Relaxed point defects in LuTe2 (C2/m)

Each is one defect in a periodic cell, named by the atoms that it adds and removes. Nearby atoms may have rearranged, and its site needn't be the most stable one. Unless it was free, the lattice is the bulk crystal's, which may come from another functional.

One Lu vacancy (Lu15Te32, charge -3), relaxed in r2SCAN:
47
Lattice="0.9265 8.6064 -5.9381 0.9265 -8.6064 -5.9381 -15.838 0 0.0048" pbc="T T T"
Te -5.585 0.016 -10.583
Te -9.123 -2.293 -10.181
Te -1.367 0.012 -10.212
Te -9.109 2.308 -10.169
Te -11.809 -4.316 -7.598
Te -3.737 -2.161 -7.6
Te -11.816 -0.01 -7.573
Te -3.741 2.144 -7.591
Te -11.809 4.292 -7.598
Te -7.585 -4.279 -7.261
Lu -9.748 -2.099 -7.309
Te -7.523 -0.012 -7.259
Lu -9.748 2.074 -7.295
Te -7.581 4.248 -7.261
Lu -9.745 -6.51 -7.158
Te 0.487 -6.444 -7.237
Lu -1.607 -4.332 -7.154
Te 0.484 -2.171 -7.218
Lu -1.604 -0.008 -7.182
Te 0.49 2.149 -7.228
Te 0.486 6.424 -7.235
Lu -9.738 6.479 -7.173
Lu -1.603 4.306 -7.148
Te -14.348 -6.479 -4.668
Lu -4.413 -6.427 -4.678
Lu -12.274 -4.36 -4.651
Te -6.515 -4.302 -4.692
Lu -4.441 -2.148 -4.696
Te -6.548 0.013 -4.666
Lu -4.445 2.174 -4.682
Te -6.516 4.331 -4.69
Lu -12.286 4.369 -4.653
Te -14.366 6.477 -4.66
Lu -4.417 6.459 -4.695
Te -14.35 -2.107 -4.632
Lu -12.144 0 -4.628
Te -14.354 2.105 -4.637
Te -2.307 -4.281 -4.262
Te -10.101 -2.198 -4.282
Te -2.321 0.011 -4.287
Te -10.109 2.209 -4.277
Te -2.313 4.307 -4.26
Te -4.665 -2.147 -1.658
Te -12.69 -0.015 -1.697
Te -4.672 2.124 -1.648
Te -8.471 -0.013 -1.271
Lu -2.498 -0.008 -1.236

One Lu vacancy (Lu15Te32, charge -2, atomic moments summing to 0.6 μB), relaxed in r2SCAN:
47
Lattice="0.9265 8.6064 -5.9381 0.9265 -8.6064 -5.9381 -15.838 0 0.0048" pbc="T T T"
Te -5.608 0.021 -10.569
Te -9.123 -2.264 -10.174
Te -1.379 0.016 -10.222
Te -9.107 2.305 -10.168
Te -11.84 -4.322 -7.598
Te -3.742 -2.17 -7.599
Te -11.84 -0.012 -7.578
Te -3.748 2.131 -7.604
Te -11.845 4.297 -7.596
Te -7.606 -4.281 -7.268
Te 0.497 -2.182 -7.26
Lu -9.761 -2.102 -7.29
Lu -9.765 2.076 -7.289
Te 0.503 2.135 -7.27
Te -7.603 4.249 -7.267
Lu -9.767 -6.514 -7.174
Lu -1.618 -4.321 -7.164
Te -7.544 -0.012 -7.238
Lu -1.609 -0.022 -7.189
Lu -1.617 4.265 -7.159
Lu -9.761 6.483 -7.182
Te 0.496 -6.466 -7.147
Te 0.489 6.423 -7.128
Te -14.156 -6.683 -4.667
Lu -4.427 -6.427 -4.705
Te -6.524 -4.29 -4.705
Lu -4.448 -2.135 -4.702
Te -14.395 2.19 -4.657
Lu -4.451 2.172 -4.704
Te -6.526 4.329 -4.703
Lu -4.434 6.467 -4.701
Te -14.173 6.695 -4.651
Lu -12.207 -4.331 -4.635
Te -14.397 -2.171 -4.646
Lu -12.209 0.004 -4.625
Te -6.56 0.018 -4.647
Lu -12.208 4.354 -4.634
Te -2.302 -4.277 -4.264
Te -10.106 -2.147 -4.28
Te -2.308 0.016 -4.29
Te -10.111 2.174 -4.276
Te -2.31 4.307 -4.265
Te -4.654 -2.17 -1.661
Te -12.717 -0.015 -1.709
Te -4.661 2.132 -1.665
Te -8.493 -0.014 -1.259
Lu -2.524 -0.017 -1.245

One Te vacancy (Lu16Te31, charge +2), relaxed in r2SCAN:
47
Lattice="0.9265 8.6064 -5.9381 0.9265 -8.6064 -5.9381 -15.838 0 0.0048" pbc="T T T"
Lu -11.596 0.017 -10.812
Te -5.608 0.028 -10.568
Te -1.327 0.025 -10.223
Te -9.457 -2.022 -10.126
Te -9.451 2.049 -10.13
Te -11.603 -4.289 -7.553
Te -3.82 -2.175 -7.603
Te -3.82 2.132 -7.611
Te -11.599 4.262 -7.553
Te -7.268 -4.551 -7.336
Te 0.455 -2.166 -7.275
Te -7.608 -0.02 -7.256
Te 0.457 2.114 -7.273
Te -7.27 4.52 -7.336
Te 0.471 -6.478 -7.235
Lu -1.692 -4.328 -7.219
Lu -1.702 -0.024 -7.218
Lu -1.693 4.276 -7.221
Te 0.47 6.426 -7.236
Lu -9.539 -6.52 -7.121
Lu -9.271 -2.488 -7.109
Lu -9.266 2.453 -7.112
Lu -9.54 6.489 -7.116
Lu -4.368 -6.445 -4.671
Lu -12.38 -4.27 -4.666
Te -6.535 -4.301 -4.685
Te -14.485 -2.118 -4.66
Lu -4.392 -2.113 -4.673
Te -6.565 0.031 -4.681
Te -14.489 2.156 -4.656
Lu -4.388 2.167 -4.685
Lu -12.386 4.308 -4.673
Te -6.533 4.357 -4.681
Lu -4.369 6.499 -4.662
Te -14.532 -6.391 -4.591
Te -14.534 6.428 -4.589
Lu -12.409 0.02 -4.527
Te -2.276 -4.269 -4.295
Te -10.262 -2.078 -4.318
Te -2.273 0.022 -4.291
Te -10.263 2.112 -4.315
Te -2.276 4.318 -4.295
Te -4.721 -2.161 -1.668
Te -12.672 -0.016 -1.68
Te -4.718 2.118 -1.675
Te -8.344 -0.015 -1.316
Lu -2.604 -0.026 -1.279

One Te vacancy (Lu16Te31, charge -2), relaxed in r2SCAN:
47
Lattice="0.9265 8.6064 -5.9381 0.9265 -8.6064 -5.9381 -15.838 0 0.0048" pbc="T T T"
Lu -11.437 0.003 -10.755
Te -5.516 -0.009 -10.575
Te -9.29 -2.06 -10.152
Te -1.252 0.001 -10.214
Te -9.275 2.063 -10.167
Te -11.788 -4.238 -7.589
Te -3.919 -2.156 -7.609
Te -3.917 2.172 -7.604
Te -11.785 4.273 -7.591
Te -7.467 -4.512 -7.3
Te 0.323 -2.112 -7.284
Te 0.309 2.136 -7.285
Te -7.464 4.495 -7.282
Lu -9.703 -6.456 -7.216
Te 0.31 -6.479 -7.232
Lu -1.753 -4.301 -7.227
Lu -9.422 -2.469 -7.174
Te -7.729 0.008 -7.207
Lu -1.819 0.009 -7.231
Lu -9.449 2.466 -7.195
Lu -1.754 4.312 -7.225
Lu -9.674 6.463 -7.18
Te 0.329 6.5 -7.229
Te -14.322 -2.171 -4.696
Lu -4.289 -2.151 -4.651
Te -6.456 -0.007 -4.667
Te -14.307 2.162 -4.685
Lu -4.288 -6.456 -4.64
Te -14.327 -6.419 -4.592
Lu -12.201 -4.306 -4.646
Te -6.377 -4.311 -4.637
Lu -4.301 2.145 -4.65
Lu -12.195 4.282 -4.649
Te -6.371 4.314 -4.63
Te -14.342 6.402 -4.618
Lu -4.272 6.455 -4.644
Lu -12.325 0 -4.475
Te -2.175 -4.298 -4.289
Te -10.155 -2.082 -4.318
Te -2.183 0 -4.279
Te -10.142 2.077 -4.33
Te -2.176 4.289 -4.29
Te -4.836 -2.153 -1.671
Te -12.788 -0.006 -1.668
Te -4.836 2.167 -1.666
Te -8.504 0.015 -1.264
Lu -2.745 0.009 -1.295

One interstitial Lu atom (Lu17Te32, charge +3), relaxed in r2SCAN:
49
Lattice="0.9265 8.6064 -5.9381 0.9265 -8.6064 -5.9381 -15.838 0 0.0048" pbc="T T T"
Te -5.443 0.07 -10.806
Lu -11.464 0.085 -10.644
Te -9.285 -2.035 -10.266
Te -1.261 0.074 -10.268
Te -9.262 2.295 -10.216
Lu -6.533 2.149 -8.971
Te -3.783 -2.315 -7.669
Te -3.8 2.014 -7.724
Te -11.806 4.232 -7.662
Te -11.773 -4.43 -7.63
Te -11.799 -0.136 -7.638
Lu -9.656 -6.577 -7.284
Te 0.529 -6.607 -7.284
Lu -1.585 -4.46 -7.286
Te -7.495 -4.446 -7.288
Lu -9.699 -2.325 -7.278
Te 0.534 -2.327 -7.319
Lu -1.591 -0.226 -7.266
Te -7.562 -0.113 -7.259
Te 0.438 1.995 -7.316
Lu -1.592 4.222 -7.292
Te 0.532 6.317 -7.318
Lu -9.744 6.417 -7.273
Lu -9.838 2.034 -7.16
Te -7.619 4.227 -7.133
Lu -4.155 -6.34 -4.832
Te -14.425 -6.298 -4.676
Te -6.43 -4.196 -4.745
Lu -12.398 -4.075 -4.724
Te -14.52 -1.977 -4.69
Lu -4.3 -1.982 -4.718
Lu -12.401 0.158 -4.705
Te -6.493 0.151 -4.715
Te -14.514 2.308 -4.708
Lu -4.32 2.274 -4.713
Lu -12.395 4.447 -4.719
Lu -4.242 6.488 -4.723
Te -14.508 6.596 -4.686
Te -6.464 4.423 -4.625
Te -2.194 -4.168 -4.359
Te -2.218 0.118 -4.36
Te -2.174 4.353 -4.362
Te -10.206 -1.987 -4.329
Te -10.22 2.298 -4.292
Te -4.699 2.002 -1.769
Te -4.702 -2.266 -1.73
Te -12.733 -0.05 -1.695
Te -8.443 -0.126 -1.443
Lu -2.516 -0.144 -1.333

One interstitial Lu atom (Lu17Te32, charge +2, atomic moments summing to 0.5 μB), relaxed in r2SCAN:
49
Lattice="0.9265 8.6064 -5.9381 0.9265 -8.6064 -5.9381 -15.838 0 0.0048" pbc="T T T"
Te -5.422 0.127 -10.826
Lu -11.425 0.118 -10.657
Te -9.261 -2.019 -10.274
Te -1.258 0.112 -10.257
Te -9.264 2.309 -10.236
Lu -6.531 2.151 -8.969
Te -3.8 -2.332 -7.655
Te -11.803 -0.176 -7.656
Te -3.798 2.001 -7.699
Te -11.806 4.193 -7.677
Te -11.774 -4.456 -7.649
Lu -9.668 -6.617 -7.294
Te 0.508 -6.637 -7.278
Te -7.516 -4.498 -7.27
Lu -1.618 -4.489 -7.274
Te 0.513 -2.365 -7.31
Lu -9.687 -2.346 -7.282
Lu -1.607 -0.257 -7.256
Te -7.556 -0.143 -7.288
Te 0.421 1.964 -7.313
Lu -1.627 4.186 -7.274
Te 0.506 6.27 -7.305
Lu -9.749 6.386 -7.285
Lu -9.827 2.003 -7.17
Te -7.642 4.176 -7.113
Lu -4.165 -6.307 -4.826
Te -14.408 -6.271 -4.684
Te -6.433 -4.161 -4.714
Lu -12.386 -4.046 -4.742
Lu -4.304 -1.96 -4.717
Te -14.499 -1.938 -4.691
Lu -12.373 0.187 -4.723
Te -6.471 0.194 -4.732
Te -14.493 2.337 -4.718
Lu -4.313 2.311 -4.7
Lu -12.385 4.484 -4.733
Lu -4.244 6.524 -4.714
Te -14.486 6.642 -4.688
Te -6.427 4.476 -4.588
Te -2.189 -4.127 -4.339
Te -10.19 -1.971 -4.345
Te -2.209 0.144 -4.346
Te -10.21 2.331 -4.297
Te -2.157 4.405 -4.339
Te -4.703 1.975 -1.76
Te -4.722 -2.289 -1.724
Te -12.758 -0.099 -1.719
Te -8.486 -0.177 -1.474
Lu -2.529 -0.182 -1.324

One interstitial Te atom (Lu16Te33, charge +2), relaxed in r2SCAN:
49
Lattice="0.9265 8.6064 -5.9381 0.9265 -8.6064 -5.9381 -15.838 0 0.0048" pbc="T T T"
Lu -11.344 0.225 -10.61
Te -5.638 -0.084 -10.544
Te -13.59 -1.866 -10.429
Te -9.319 -2.019 -10.219
Te -1.366 -0.085 -10.236
Te -9.199 2.395 -10.16
Te -3.775 -2.354 -7.657
Te -3.83 2.116 -7.659
Te -11.76 -4.379 -7.607
Te -10.971 0.589 -7.581
Te -11.456 4.377 -7.549
Te -7.124 4.834 -7.51
Te -7.423 -4.188 -7.377
Te 0.57 -6.597 -7.265
Lu -1.756 -4.658 -7.291
Te -13.112 -1.224 -7.344
Lu -1.846 -0.075 -7.259
Te 0.48 1.863 -7.348
Lu -1.549 4.133 -7.251
Lu -9.637 -2.202 -7.233
Te -7.47 0.098 -7.218
Te 0.68 6.188 -7.218
Lu -9.544 6.684 -7.209
Lu -9.528 -6.355 -7.115
Lu -8.992 2.726 -6.814
Te 0.137 -2.355 -6.745
Lu -4.407 -6.547 -4.752
Te -6.491 -4.367 -4.788
Te -6.627 4.23 -4.845
Lu -4.347 -2.246 -4.712
Te -6.489 -0.076 -4.658
Lu -12.395 0.116 -4.696
Lu -4.392 2.114 -4.74
Te -14.509 2.284 -4.749
Lu -12.462 4.541 -4.75
Lu -4.405 6.385 -4.733
Te -14.429 -6.254 -4.641
Lu -12.289 -4.118 -4.639
Te -2.283 -4.42 -4.347
Te -10.199 -1.948 -4.317
Te -2.292 -0.026 -4.328
Te -2.286 4.259 -4.32
Te -14.611 -2.066 -4.204
Te -10.328 2.33 -4.19
Te -4.531 -2.276 -1.691
Te -12.623 0.136 -1.652
Te -4.68 1.837 -1.717
Lu -2.371 -0.245 -1.253
Te -8.292 0.189 -1.299

One interstitial Te atom (Lu16Te33, charge +4), relaxed in r2SCAN:
49
Lattice="0.9265 8.6064 -5.9381 0.9265 -8.6064 -5.9381 -15.838 0 0.0048" pbc="T T T"
Te -5.65 0.111 -10.57
Lu -11.182 -0.017 -10.529
Te -1.309 0.073 -10.261
Te -9.154 -2.143 -10.208
Te -9.139 2.183 -10.184
Te -11.663 -4.423 -7.593
Te -3.83 -2.253 -7.603
Te -11.694 -0.162 -7.559
Te -3.856 2.046 -7.62
Te -11.646 4.179 -7.594
Te 0.418 -6.552 -7.323
Te -7.348 -4.428 -7.258
Lu -1.741 -4.406 -7.287
Te 0.439 -2.286 -7.296
Te -7.34 -0.189 -7.266
Lu -1.778 -0.16 -7.293
Lu -9.481 -6.554 -7.177
Lu -9.487 -2.302 -7.185
Lu -9.464 1.881 -7.188
Te -7.538 4.187 -7.214
Lu -1.887 4.225 -7.168
Lu -9.521 6.469 -7.207
Te 0.404 2.075 -7.133
Te 0.355 6.424 -7.086
Te -14.3 -6.444 -4.808
Te -14.33 -2.088 -4.765
Lu -4.429 -6.448 -4.669
Lu -12.053 -4.248 -4.709
Te -6.411 -4.169 -4.672
Lu -4.477 -1.872 -4.69
Lu -4.464 2.31 -4.699
Lu -4.463 6.57 -4.704
Lu -12.141 0.136 -4.59
Te -6.605 0.197 -4.634
Te -14.376 2.243 -4.595
Lu -12.213 4.372 -4.589
Te -6.6 4.442 -4.625
Te -14.361 6.523 -4.575
Te -2.3 -4.164 -4.288
Te -10.075 -2.07 -4.264
Te -2.248 0.174 -4.326
Te -10.103 2.246 -4.281
Te -2.283 4.436 -4.287
Te -15.353 -4.303 -2.972
Te -4.804 -2.201 -1.699
Te -4.809 2.126 -1.677
Te -12.641 -0.055 -1.628
Lu -2.773 0.009 -1.356
Te -8.295 -0.096 -1.326

One interstitial Te atom (Lu16Te33, charge -2), loosely relaxed in r2SCAN:
49
Lattice="0.9265 8.6064 -5.9381 0.9265 -8.6064 -5.9381 -15.838 0 0.0048" pbc="T T T"
Lu -11.617 -0.366 -10.986
Te -5.579 -0.088 -10.785
Lu -3.443 -2.292 -10.25
Lu -3.5 2.142 -10.247
Te -1.401 -0.054 -9.964
Te -6.503 2.019 -8.917
Te -11.793 -4.192 -7.881
Te -11.751 0.113 -7.889
Te -11.64 4.361 -7.862
Te -7.599 -4.091 -7.585
Lu -9.656 -2.053 -7.59
Lu -9.506 2.178 -7.589
Te -3.852 -6.209 -7.296
Te -3.868 -1.873 -7.299
Te 0.355 -6.094 -7.226
Te 0.401 -1.883 -7.198
Te 0.503 2.435 -7.195
Te -3.725 6.627 -7.219
Te -7.502 0.054 -7.075
Te -3.536 2.491 -7.149
Te -7.452 4.449 -7.094
Lu -1.761 -3.998 -6.901
Lu -1.648 0.269 -6.933
Lu -1.45 4.693 -6.823
Lu -12.33 -4.561 -4.953
Lu -12.241 -0.283 -4.967
Lu -12.276 3.981 -4.965
Te -6.475 -4.389 -4.785
Te -10.437 -6.775 -4.731
Te -14.493 -6.719 -4.686
Te -14.378 -2.419 -4.674
Te -14.513 5.997 -4.676
Te -10.134 -2.406 -4.578
Te -14.362 1.803 -4.645
Te -10.14 1.929 -4.596
Te -10.285 6.288 -4.64
Te -6.478 4.16 -4.484
Lu -4.349 -2.243 -4.273
Lu -4.377 1.971 -4.324
Te -6.371 -0.204 -4.236
Te -2.228 -4.391 -3.983
Te -2.194 -0.114 -4.008
Te -2.284 4.215 -3.968
Te -12.637 0.097 -1.965
Lu -10.526 -2.004 -1.6
Lu -10.525 2.33 -1.617
Te -8.433 0.149 -1.542
Te -0.416 -1.663 -1.285
Lu -2.654 0.334 -0.992

One interstitial Te atom (Lu16Te33, charge +1, atomic moments summing to 0.6 μB), relaxed in r2SCAN:
49
Lattice="0.9265 8.6064 -5.9381 0.9265 -8.6064 -5.9381 -15.838 0 0.0048" pbc="T T T"
Lu -11.332 0.21 -10.643
Te -5.635 -0.101 -10.549
Te -13.569 -1.892 -10.398
Te -9.291 -2.03 -10.238
Te -1.382 -0.095 -10.23
Te -9.176 2.388 -10.192
Te -11.019 0.629 -7.672
Te -11.727 -4.391 -7.608
Te -3.786 -2.329 -7.648
Te -3.825 2.094 -7.637
Te -11.437 4.401 -7.548
Te -7.111 4.8 -7.482
Te -7.466 -4.127 -7.368
Te 0.548 -6.58 -7.276
Lu -1.768 -4.633 -7.278
Lu -9.695 -2.102 -7.255
Te -13.155 -1.148 -7.327
Te 0.457 1.921 -7.342
Lu -1.804 -0.086 -7.246
Te -7.427 0.092 -7.209
Lu -1.574 4.143 -7.243
Te 0.656 6.192 -7.188
Lu -9.515 6.691 -7.22
Lu -9.517 -6.339 -7.143
Lu -8.994 2.679 -6.872
Te 0.138 -2.393 -6.723
Te -6.493 -4.361 -4.795
Te -6.615 4.208 -4.812
Lu -4.436 -6.559 -4.736
Te -14.427 -6.287 -4.65
Lu -12.294 -4.138 -4.658
Lu -4.358 -2.238 -4.705
Lu -12.394 0.115 -4.713
Lu -4.394 2.09 -4.716
Te -14.497 2.289 -4.742
Lu -12.422 4.51 -4.728
Lu -4.419 6.367 -4.724
Te -6.481 -0.082 -4.629
Te -2.314 -4.433 -4.337
Te -10.2 -1.962 -4.334
Te -2.283 -0.031 -4.32
Te -2.293 4.248 -4.31
Te -14.597 -2.087 -4.193
Te -10.284 2.3 -4.227
Te -4.545 -2.262 -1.681
Te -12.604 0.117 -1.674
Te -4.685 1.857 -1.696
Te -8.28 0.202 -1.306
Lu -2.377 -0.236 -1.248

One interstitial Te atom (Lu16Te33, charge +3, atomic moments summing to 0.6 μB), relaxed in r2SCAN:
49
Lattice="0.9265 8.6064 -5.9381 0.9265 -8.6064 -5.9381 -15.838 0 0.0048" pbc="T T T"
Te -5.67 0.089 -10.558
Lu -11.216 -0.006 -10.512
Te -1.351 0.122 -10.283
Te -9.211 2.207 -10.155
Te -9.147 -2.1 -10.148
Te -3.838 -2.238 -7.663
Te -3.803 2.06 -7.651
Te -11.663 -4.414 -7.536
Te -11.661 -0.113 -7.53
Te -11.449 4.179 -7.451
Te -7.396 -4.455 -7.257
Lu -1.738 -4.403 -7.33
Te 0.443 -2.268 -7.287
Te -7.325 -0.218 -7.256
Lu -1.772 -0.16 -7.306
Lu -1.796 4.227 -7.263
Te 0.466 2.042 -7.167
Te -7.363 4.15 -7.249
Lu -9.512 -6.586 -7.142
Lu -9.498 -2.301 -7.137
Lu -9.404 1.919 -7.136
Lu -9.42 6.378 -7.138
Te 0.414 6.424 -7.07
Te -14.354 -6.432 -4.837
Lu -4.542 -1.935 -4.754
Lu -4.521 -6.381 -4.747
Te -14.415 -2.036 -4.718
Lu -4.442 2.298 -4.742
Lu -4.439 6.586 -4.737
Lu -12.159 -4.22 -4.625
Te -6.582 -4.157 -4.639
Lu -12.171 0.159 -4.573
Te -6.61 0.211 -4.625
Te -14.382 2.27 -4.6
Lu -12.195 4.399 -4.552
Te -6.551 4.448 -4.631
Te -14.372 6.533 -4.516
Te -2.488 -4.181 -4.431
Te -2.283 0.104 -4.356
Te -2.282 4.419 -4.352
Te -10.141 -2.064 -4.23
Te -10.098 2.232 -4.216
Te -15.342 -4.319 -2.985
Te -4.746 -2.204 -1.725
Te -4.795 2.103 -1.733
Te -12.593 -0.128 -1.6
Te -0.502 2.059 -1.453
Lu -2.734 0.002 -1.366
Te -8.276 -0.087 -1.324

Lu in place of one Te atom (Lu17Te31, charge +1), loosely relaxed in r2SCAN:
48
Lattice="0.9265 8.6064 -5.9381 0.9265 -8.6064 -5.9381 -15.838 0 0.0048" pbc="T T T"
Te -5.519 -0.25 -10.615
Lu -11.373 -0.102 -10.618
Te -9.253 -2.238 -10.179
Te -1.377 -0.111 -10.156
Te -9.22 2.061 -10.186
Lu -5.708 -0.083 -7.781
Te -11.867 -4.253 -7.613
Te -11.64 0.152 -7.585
Te -11.777 4.605 -7.608
Te -3.702 -2.141 -7.476
Te -3.882 2.222 -7.543
Lu -9.578 -6.318 -7.265
Te -7.49 -3.969 -7.266
Lu -9.784 2.505 -7.256
Te 0.465 -6.376 -7.19
Lu -9.855 -2.191 -7.209
Te 0.453 -2.032 -7.236
Te 0.44 2.342 -7.231
Te -7.46 4.391 -7.191
Te 0.447 6.633 -7.24
Lu -9.485 6.723 -7.222
Lu -1.595 -4.253 -7.108
Lu -1.573 0.143 -7.117
Lu -1.633 4.517 -7.123
Te -6.667 -0.124 -5.077
Lu -4.453 -6.607 -4.676
Te -6.594 -4.451 -4.672
Lu -12.34 -4.439 -4.657
Lu -12.356 -0.113 -4.662
Lu -12.373 4.197 -4.676
Te -14.447 -6.604 -4.579
Te -14.468 -2.308 -4.623
Te -14.497 2.013 -4.616
Lu -4.508 1.963 -4.551
Te -6.564 4.143 -4.577
Lu -4.38 6.275 -4.599
Te -14.455 6.352 -4.637
Lu -4.547 -2.25 -4.531
Te -10.251 2.102 -4.387
Te -10.221 -2.263 -4.301
Te -2.379 -4.427 -4.204
Te -2.366 -0.141 -4.23
Te -2.306 4.087 -4.232
Te -12.657 0.146 -1.659
Te -8.476 0.29 -1.664
Te -4.781 -2.079 -1.571
Te -4.76 2.264 -1.603
Lu -2.635 0.111 -1.194

Lu in place of one Te atom (Lu17Te31, charge +3), relaxed in r2SCAN:
48
Lattice="0.9265 8.6064 -5.9381 0.9265 -8.6064 -5.9381 -15.838 0 0.0048" pbc="T T T"
Te -5.507 0.109 -10.874
Lu -11.407 0.131 -10.552
Te -1.422 0.092 -10.176
Te -9.232 -2.031 -10.111
Te -9.244 2.248 -10.118
Lu -5.756 0.041 -7.962
Te -3.87 -2.179 -7.602
Te -3.768 2.126 -7.597
Te -11.768 -4.515 -7.523
Te -11.588 -0.143 -7.513
Te -11.813 4.235 -7.537
Te 0.508 -6.569 -7.195
Lu -1.582 -4.461 -7.171
Te -7.438 -4.429 -7.197
Te 0.463 -2.258 -7.243
Te 0.465 2.091 -7.211
Te -7.462 4.05 -7.237
Lu -1.553 4.327 -7.163
Te 0.521 6.442 -7.221
Lu -9.565 -6.65 -7.149
Lu -9.712 -2.488 -7.149
Lu -1.575 -0.086 -7.127
Lu -9.768 2.164 -7.123
Lu -9.59 6.27 -7.144
Te -6.779 0.067 -5.309
Lu -4.358 -6.24 -4.732
Lu -4.347 6.454 -4.719
Te -14.492 -6.337 -4.564
Lu -12.385 -4.187 -4.602
Te -6.614 -4.223 -4.571
Te -14.514 -2.019 -4.617
Lu -4.582 -2.016 -4.6
Lu -12.393 0.144 -4.612
Lu -4.605 2.202 -4.606
Te -14.524 2.306 -4.581
Te -6.623 4.423 -4.628
Lu -12.388 4.452 -4.604
Te -14.491 6.622 -4.583
Te -2.344 -4.099 -4.293
Te -2.449 0.087 -4.269
Te -2.367 4.268 -4.276
Te -10.239 -2.035 -4.235
Te -10.252 2.285 -4.22
Te -4.727 -2.221 -1.642
Te -8.366 -0.23 -1.581
Te -12.623 -0.144 -1.588
Te -4.738 2.102 -1.646
Lu -2.585 -0.065 -1.218

Lu in place of one Te atom (Lu17Te31, charge -1), loosely relaxed in r2SCAN:
48
Lattice="0.9265 8.6064 -5.9381 0.9265 -8.6064 -5.9381 -15.838 0 0.0048" pbc="T T T"
Lu -11.293 -0.056 -10.588
Te -5.419 -0.089 -10.342
Te -9.2 2.118 -10.215
Te -9.14 -2.14 -10.135
Te -1.26 -0.078 -10.099
Lu -6.376 -1.804 -8.3
Te -11.9 -4.294 -7.63
Te -11.667 0.22 -7.597
Te -11.766 4.566 -7.594
Te -3.82 -6.32 -7.491
Te -3.736 2.348 -7.456
Te -3.565 -2.121 -7.446
Lu -9.644 -6.454 -7.326
Te 0.485 -6.363 -7.252
Te 0.482 2.433 -7.284
Lu -9.694 2.526 -7.27
Lu -9.968 -2.191 -7.18
Te 0.435 -1.947 -7.185
Te 0.435 6.68 -7.174
Lu -1.562 -4.259 -7.094
Te -7.745 -4.112 -7.064
Lu -1.587 0.29 -7.095
Lu -1.673 4.522 -7.105
Te -7.543 4.56 -7.079
Te -6.619 -0.193 -5.728
Lu -12.317 -4.41 -4.66
Lu -12.319 -0.109 -4.68
Te -14.423 2.042 -4.676
Lu -12.301 4.203 -4.672
Te -14.399 -6.606 -4.642
Te -14.436 -2.277 -4.591
Lu -4.58 -2.208 -4.568
Lu -4.581 1.988 -4.643
Te -14.351 6.377 -4.606
Lu -4.307 6.406 -4.591
Lu -4.358 -6.529 -4.523
Te -6.458 -4.464 -4.425
Te -10.224 2.118 -4.426
Te -6.51 4.286 -4.398
Te -10.228 -2.239 -4.308
Te -2.315 -4.284 -4.201
Te -2.419 -0.081 -4.216
Te -2.331 4.131 -4.215
Te -12.785 0.147 -1.683
Te -8.536 0.22 -1.665
Te -4.777 -1.983 -1.566
Lu -10.498 -1.838 -1.33
Lu -2.653 0.169 -1.183

Lu in place of one Te atom (Lu17Te31, charge +2, atomic moments summing to 0.5 μB), loosely relaxed in r2SCAN:
48
Lattice="0.9265 8.6064 -5.9381 0.9265 -8.6064 -5.9381 -15.838 0 0.0048" pbc="T T T"
Te -5.546 -0.199 -10.671
Lu -11.396 -0.103 -10.609
Te -9.262 -2.228 -10.167
Te -1.39 -0.093 -10.164
Te -9.236 2.056 -10.172
Lu -5.721 -0.057 -7.822
Te -11.825 -4.282 -7.598
Te -11.621 0.125 -7.571
Te -11.763 4.559 -7.593
Te -3.718 -2.137 -7.492
Te -3.866 2.212 -7.547
Te -7.471 -4.006 -7.263
Te 0.498 -6.401 -7.196
Lu -9.546 -6.333 -7.234
Lu -9.826 -2.201 -7.197
Te 0.486 -2.049 -7.246
Te 0.463 2.321 -7.231
Lu -9.769 2.474 -7.237
Te -7.448 4.358 -7.205
Te 0.484 6.624 -7.242
Lu -9.498 6.672 -7.215
Lu -1.559 -4.268 -7.099
Lu -1.561 0.128 -7.128
Lu -1.599 4.511 -7.123
Te -6.724 -0.093 -5.133
Lu -4.437 -6.566 -4.667
Lu -12.352 -4.426 -4.652
Te -6.634 -4.432 -4.654
Lu -12.353 -0.102 -4.655
Lu -12.388 4.207 -4.665
Te -14.465 -6.586 -4.576
Te -14.482 -2.286 -4.624
Te -14.508 2.027 -4.611
Lu -4.549 1.982 -4.551
Te -6.601 4.181 -4.581
Lu -4.394 6.286 -4.615
Te -14.483 6.364 -4.625
Lu -4.59 -2.228 -4.545
Te -10.228 -2.253 -4.288
Te -10.256 2.113 -4.348
Te -2.397 -4.37 -4.212
Te -2.402 -0.119 -4.247
Te -2.34 4.111 -4.234
Te -8.419 0.226 -1.653
Te -4.77 -2.095 -1.579
Te -12.616 0.124 -1.646
Te -4.745 2.266 -1.598
Lu -2.626 0.101 -1.214

Te in place of one Lu atom (Lu15Te33, charge -1), relaxed in r2SCAN:
48
Lattice="0.9265 8.6064 -5.9381 0.9265 -8.6064 -5.9381 -15.838 0 0.0048" pbc="T T T"
Te -5.529 -0.219 -10.553
Te -11.579 -0.089 -10.619
Te -9.254 -2.261 -10.181
Te -1.285 -0.164 -10.236
Te -9.287 2.035 -10.182
Te -11.733 -4.19 -7.582
Te -3.843 -2.002 -7.614
Te -11.755 0.072 -7.574
Te -3.844 2.29 -7.614
Te -11.719 4.442 -7.575
Te 0.413 -6.262 -7.298
Te -7.484 -4.15 -7.259
Te 0.408 2.355 -7.291
Te 0.406 6.647 -7.278
Lu -1.726 -4.135 -7.238
Lu -9.57 -2.029 -7.16
Te 0.394 -1.96 -7.249
Te -7.493 0.151 -7.203
Lu -1.718 0.159 -7.238
Lu -9.58 2.299 -7.182
Te -7.466 4.428 -7.244
Lu -1.746 4.462 -7.241
Lu -9.575 -6.303 -7.143
Lu -9.536 6.575 -7.142
Te -14.479 -6.552 -4.676
Lu -4.349 -6.646 -4.675
Te -6.454 -4.515 -4.661
Te -14.392 -2.287 -4.661
Lu -4.339 -2.33 -4.675
Lu -4.321 1.965 -4.674
Te -14.411 2.052 -4.711
Lu -12.249 4.174 -4.652
Te -14.475 6.305 -4.673
Lu -4.334 6.27 -4.669
Lu -12.252 -4.367 -4.645
Te -6.447 -0.199 -4.622
Lu -12.28 -0.081 -4.646
Te -6.442 4.077 -4.647
Te -2.207 -4.474 -4.289
Te -2.197 -0.175 -4.287
Te -2.181 4.142 -4.295
Te -10.16 -2.231 -4.245
Te -10.196 2.007 -4.243
Te -4.778 -2.002 -1.676
Te -4.766 2.306 -1.678
Te -12.633 0.073 -1.635
Te -8.401 0.163 -1.264
Lu -2.666 0.163 -1.303
